Relaxed structures: P-3m1 TiS2(0001) on F-43m CdTe(111)B

7 cells of TiS2(0001) on 4 of CdTe(111)B, with [1-540] along [10-1]; the film is strained by +2.2% and +2.2% in the plane and −1.5% along its normal. The learned potential PET-MAD placed the film on the substrate, for up to three pairs of terminations. DFT then relaxed up to 6 Å on each side of the interface, with the rest of the substrate held and the rest of the film rigid, and the same atoms of each slab alone.

The interface (24 Cd, 56 S, 24 Te and 28 Ti atoms), relaxed in r2SCAN+rVV10:
132
Lattice="9.2304 0 0 4.6152 7.9938 0 0 0 56" pbc="T T F"
Te 6.928 1.641 6.949
Cd 11.536 4.221 6.926
Te 4.873 5.19 6.944
Te 8.969 5.186 6.94
Cd 9.428 7.893 6.925
Cd 13.668 7.9 6.925
Te 2.317 1.34 6.974
Cd 2.31 1.333 9.819
Cd 6.924 1.347 9.772
Cd 4.63 5.322 9.769
Cd 9.219 5.322 9.766
Te 4.615 2.665 10.741
Te 9.23 2.665 10.741
Te 6.923 6.662 10.741
Te 11.538 6.662 10.741
Cd 4.615 2.665 13.567
Cd 9.23 2.665 13.567
Cd 6.923 6.662 13.567
Cd 11.538 6.662 13.567
Te 0 0 14.509
Te 4.615 0 14.509
Te 2.308 3.997 14.509
Te 6.923 3.997 14.509
Cd 0 0 17.335
Cd 4.615 0 17.335
Cd 2.308 3.997 17.335
Cd 6.923 3.997 17.335
Te 2.308 1.332 18.278
Te 6.923 1.332 18.278
Te 4.615 5.329 18.278
Te 9.23 5.329 18.278
Cd 2.308 1.332 21.104
Cd 6.923 1.332 21.104
Cd 4.615 5.329 21.104
Cd 9.23 5.329 21.104
Te 4.593 2.652 22.024
Te 9.245 2.651 22.009
Te 6.919 6.681 22.015
Te 11.534 6.659 22.066
Cd 9.44 2.527 24.861
Cd 4.401 2.573 24.887
Cd 11.541 6.662 24.93
Cd 6.952 6.901 24.873
Te 6.925 3.994 25.126
Te 4.644 0.004 25.987
Te 11.511 4.02 25.994
Te 4.603 7.963 25.974
Cd 7.093 4.034 27.746
S 8.409 0.221 29.39
S 2.471 1.361 29.385
S 5.761 2.498 29.414
S 9.068 3.643 29.406
S 3.126 4.784 29.389
S 6.426 5.935 29.415
S 9.718 7.079 29.393
Ti 6.439 0.563 30.762
Ti 9.733 1.684 30.788
Ti 3.718 2.903 30.787
Ti 10.398 5.206 30.768
Ti 4.403 6.319 30.76
Ti 7.785 7.506 30.8
Ti 7.074 4.024 30.986
S 4.46 0.993 32.15
S 11.014 3.263 32.144
S 5.769 7.808 32.145
S 7.747 2.094 32.187
S 5.08 4.406 32.185
S 8.418 5.559 32.184
S 11.7 6.683 32.161
S 8.399 0.212 35.086
S 2.465 1.354 35.086
S 5.761 2.496 35.086
S 9.058 3.638 35.086
S 3.124 4.78 35.086
S 6.421 5.922 35.086
S 9.717 7.064 35.086
Ti 6.421 0.592 36.461
Ti 9.718 1.734 36.461
Ti 3.784 2.876 36.461
Ti 7.081 4.018 36.461
Ti 10.377 5.16 36.461
Ti 4.444 6.301 36.461
Ti 7.74 7.444 36.461
S 4.442 0.973 37.835
S 7.739 2.115 37.835
S 11.036 3.257 37.835
S 5.102 4.399 37.835
S 8.398 5.541 37.835
S 11.695 6.683 37.835
S 5.761 7.825 37.835
S 8.399 0.212 40.725
S 2.465 1.354 40.725
S 5.761 2.496 40.725
S 9.058 3.638 40.725
S 3.124 4.78 40.725
S 6.421 5.922 40.725
S 9.717 7.064 40.725
Ti 6.421 0.592 42.099
Ti 9.718 1.734 42.099
Ti 3.784 2.876 42.099
Ti 7.081 4.018 42.099
Ti 10.377 5.16 42.099
Ti 4.444 6.301 42.099
Ti 7.74 7.444 42.099
S 4.442 0.973 43.474
S 7.739 2.115 43.474
S 11.036 3.257 43.474
S 5.102 4.399 43.474
S 8.398 5.541 43.474
S 11.695 6.683 43.474
S 5.761 7.825 43.474
S 8.397 0.212 46.358
S 2.463 1.354 46.358
S 5.759 2.496 46.358
S 9.056 3.638 46.358
S 3.122 4.78 46.358
S 6.419 5.922 46.358
S 9.715 7.064 46.358
Ti 6.416 0.582 47.727
Ti 9.713 1.724 47.727
Ti 3.779 2.865 47.727
Ti 7.076 4.007 47.727
Ti 10.372 5.149 47.727
Ti 4.438 6.291 47.727
Ti 7.735 7.433 47.727
S 4.44 0.972 49.1
S 7.737 2.114 49.1
S 11.033 3.256 49.1
S 5.099 4.398 49.1
S 8.396 5.54 49.1
S 11.693 6.682 49.1
S 5.759 7.824 49.1

The strained slab of P-3m1 TiS2(0001) alone (56 S and 28 Ti atoms), relaxed in r2SCAN+rVV10:
84
Lattice="9.2304 0 0 4.6152 7.9938 0 0 0 33.6" pbc="T T F"
S 8.41 0.22 6.978
S 2.475 1.363 6.976
S 5.771 2.503 6.975
S 9.072 3.647 6.975
S 3.136 4.788 6.979
S 6.428 5.933 6.975
S 9.727 7.073 6.977
Ti 9.736 1.733 8.35
Ti 7.105 4.028 8.336
Ti 7.767 7.45 8.349
Ti 6.445 0.605 8.351
Ti 3.8 2.883 8.353
Ti 10.399 5.167 8.353
Ti 4.465 6.303 8.361
S 4.455 0.979 9.725
S 7.752 2.125 9.721
S 11.05 3.265 9.723
S 5.117 4.406 9.723
S 8.411 5.549 9.723
S 11.707 6.692 9.724
S 5.774 7.835 9.725
S 8.414 0.216 12.612
S 2.48 1.358 12.612
S 5.777 2.5 12.612
S 9.073 3.642 12.612
S 3.139 4.784 12.612
S 6.436 5.926 12.612
S 9.732 7.068 12.612
Ti 6.437 0.596 13.986
Ti 9.733 1.738 13.986
Ti 3.799 2.88 13.986
Ti 7.096 4.022 13.986
Ti 10.393 5.164 13.986
Ti 4.459 6.306 13.986
Ti 7.755 7.448 13.986
S 4.458 0.977 15.36
S 7.754 2.119 15.36
S 11.051 3.261 15.36
S 5.117 4.403 15.36
S 8.414 5.545 15.36
S 11.71 6.687 15.36
S 5.776 7.829 15.36
S 8.414 0.216 18.25
S 2.48 1.358 18.25
S 5.777 2.5 18.25
S 9.073 3.642 18.25
S 3.139 4.784 18.25
S 6.436 5.926 18.25
S 9.732 7.068 18.25
Ti 6.437 0.596 19.625
Ti 9.733 1.738 19.625
Ti 3.799 2.88 19.625
Ti 7.096 4.022 19.625
Ti 10.393 5.164 19.625
Ti 4.459 6.306 19.625
Ti 7.755 7.448 19.625
S 4.458 0.977 20.999
S 7.754 2.119 20.999
S 11.051 3.261 20.999
S 5.117 4.403 20.999
S 8.414 5.545 20.999
S 11.71 6.687 20.999
S 5.776 7.829 20.999
S 8.412 0.216 23.884
S 2.478 1.358 23.884
S 5.775 2.5 23.884
S 9.071 3.642 23.884
S 3.137 4.784 23.884
S 6.434 5.926 23.884
S 9.731 7.068 23.884
Ti 6.431 0.586 25.253
Ti 9.728 1.728 25.253
Ti 3.794 2.87 25.253
Ti 7.091 4.012 25.253
Ti 10.387 5.154 25.253
Ti 4.454 6.296 25.253
Ti 7.75 7.438 25.253
S 4.455 0.976 26.625
S 7.752 2.118 26.625
S 11.048 3.26 26.625
S 5.115 4.402 26.625
S 8.411 5.544 26.625
S 11.708 6.686 26.625
S 5.774 7.828 26.625

The interface (24 Cd, 56 S, 24 Te and 28 Ti atoms), relaxed in r2SCAN+rVV10:
132
Lattice="9.2304 0 0 4.6152 7.9938 0 0 0 60.48" pbc="T T F"
Te 2.314 3.997 7.848
Cd 2.31 1.56 9.536
Cd 4.422 5.212 9.543
Cd 9.438 5.22 9.545
Te 6.926 6.665 10.2
Cd 6.931 1.343 10.653
Te 4.593 2.676 10.863
Te 9.264 2.684 10.861
Te 11.545 6.642 10.859
Cd 4.615 2.665 13.632
Cd 9.23 2.665 13.632
Cd 6.923 6.662 13.632
Cd 11.538 6.662 13.632
Te 0 0 14.574
Te 4.615 0 14.574
Te 2.308 3.997 14.574
Te 6.923 3.997 14.574
Cd 0 0 17.4
Cd 4.615 0 17.4
Cd 2.308 3.997 17.4
Cd 6.923 3.997 17.4
Te 2.308 1.332 18.343
Te 6.923 1.332 18.343
Te 4.615 5.329 18.343
Te 9.23 5.329 18.343
Cd 2.308 1.332 21.169
Cd 6.923 1.332 21.169
Cd 4.615 5.329 21.169
Cd 9.23 5.329 21.169
Te 4.615 2.665 22.111
Te 9.23 2.665 22.111
Te 6.923 6.662 22.111
Te 11.538 6.662 22.111
Cd 9.213 2.65 24.933
Cd 4.609 2.661 24.933
Cd 6.95 6.649 24.933
Cd 11.537 6.663 24.93
Te 6.913 3.987 25.793
Te 4.608 0.01 25.915
Te 11.52 3.975 25.875
Te 4.641 7.982 25.881
Cd 6.89 3.979 28.59
Cd 11.489 4.588 28.628
Cd 13.353 7.666 28.634
Cd 9.75 7.706 28.684
Te 6.973 1.419 29.822
Te 4.658 5.236 29.808
Te 9.098 5.278 29.809
S 2.32 1.096 32.964
S 5.611 2.242 33.002
S 8.912 3.382 32.988
S 2.967 4.528 33.001
S 6.28 5.668 32.997
S 9.581 6.818 33.009
S 12.866 7.939 32.996
Ti 6.262 0.348 34.391
Ti 9.559 1.481 34.352
Ti 3.629 2.639 34.363
Ti 6.931 3.772 34.365
Ti 10.231 4.906 34.387
Ti 4.3 6.064 34.388
Ti 7.601 7.195 34.36
S 4.288 0.722 35.746
S 7.599 1.86 35.74
S 10.888 2.987 35.741
S 4.956 4.144 35.741
S 8.253 5.282 35.742
S 5.624 7.575 35.739
S 11.552 6.424 35.753
S 2.317 1.101 38.663
S 5.614 2.243 38.663
S 8.911 3.385 38.663
S 2.977 4.527 38.663
S 6.273 5.669 38.663
S 9.57 6.811 38.663
S 12.867 7.953 38.663
Ti 6.274 0.339 40.037
Ti 9.571 1.481 40.037
Ti 3.637 2.623 40.037
Ti 6.934 3.765 40.037
Ti 10.23 4.907 40.037
Ti 4.296 6.049 40.037
Ti 7.593 7.191 40.037
S 4.295 0.721 41.412
S 7.592 1.863 41.412
S 10.888 3.005 41.412
S 4.955 4.147 41.412
S 8.251 5.289 41.412
S 11.548 6.431 41.412
S 5.614 7.573 41.412
S 2.317 1.101 44.302
S 5.614 2.243 44.302
S 8.911 3.385 44.302
S 2.977 4.527 44.302
S 6.273 5.669 44.302
S 9.57 6.811 44.302
S 12.867 7.953 44.302
Ti 6.274 0.339 45.676
Ti 9.571 1.481 45.676
Ti 3.637 2.623 45.676
Ti 6.934 3.765 45.676
Ti 10.23 4.907 45.676
Ti 4.296 6.049 45.676
Ti 7.593 7.191 45.676
S 4.295 0.721 47.05
S 7.592 1.863 47.05
S 10.888 3.005 47.05
S 4.955 4.147 47.05
S 8.251 5.289 47.05
S 11.548 6.431 47.05
S 5.614 7.573 47.05
S 2.316 1.102 49.935
S 5.612 2.244 49.935
S 8.909 3.386 49.935
S 2.975 4.528 49.935
S 6.271 5.67 49.935
S 9.568 6.812 49.935
S 12.865 7.954 49.935
Ti 6.269 0.329 51.304
Ti 9.566 1.471 51.304
Ti 3.632 2.613 51.304
Ti 6.928 3.755 51.304
Ti 10.225 4.897 51.304
Ti 4.291 6.039 51.304
Ti 7.588 7.181 51.304
S 4.293 0.72 52.677
S 7.589 1.862 52.677
S 10.886 3.004 52.677
S 4.952 4.146 52.677
S 8.249 5.287 52.677
S 11.545 6.429 52.677
S 5.611 7.571 52.677
